Relaxed structures from a DFT study of the gas-phase protolysis NbCl5 + CH3OH → Nb(CH3O)Cl4 + HCl

They can include metastable forms and fragments. Learned potentials proposed many of the starting structures.

A free molecule (1 C, 4 Cl, 3 H, 1 Nb and 1 O atoms, singlet), relaxed in ωB97X-D3(BJ):
10
pbc="F F F"
Nb -0.245 0.453 1.223
C 0.259 -0.518 -1.752
H 0.977 -1.311 -1.484
H 0.733 0.207 -2.431
H -0.626 -0.959 -2.235
O -0.138 0.143 -0.577
Cl 0.438 2.606 1.048
Cl -2.489 0.112 1.26
Cl -0.177 0.543 3.546
Cl 1.268 -1.275 1.401

The reactants' complex (1 C, 5 Cl, 4 H, 1 Nb and 1 O atoms, singlet), relaxed in ωB97X-D3(BJ):
12
pbc="F F F"
Nb -0.124 0.409 1.432
Cl 2.065 0.805 0.843
Cl -2.321 -0.382 1.344
Cl -0.238 1.549 3.354
Cl 0.497 -1.611 2.343
Cl -0.781 2.176 0.074
C 0.403 -0.343 -1.82
H 0.313 -1.177 -2.529
H 1.46 -0.1 -1.664
H -0.134 0.544 -2.185
O -0.123 -0.757 -0.544
H -1.017 -1.113 -0.648
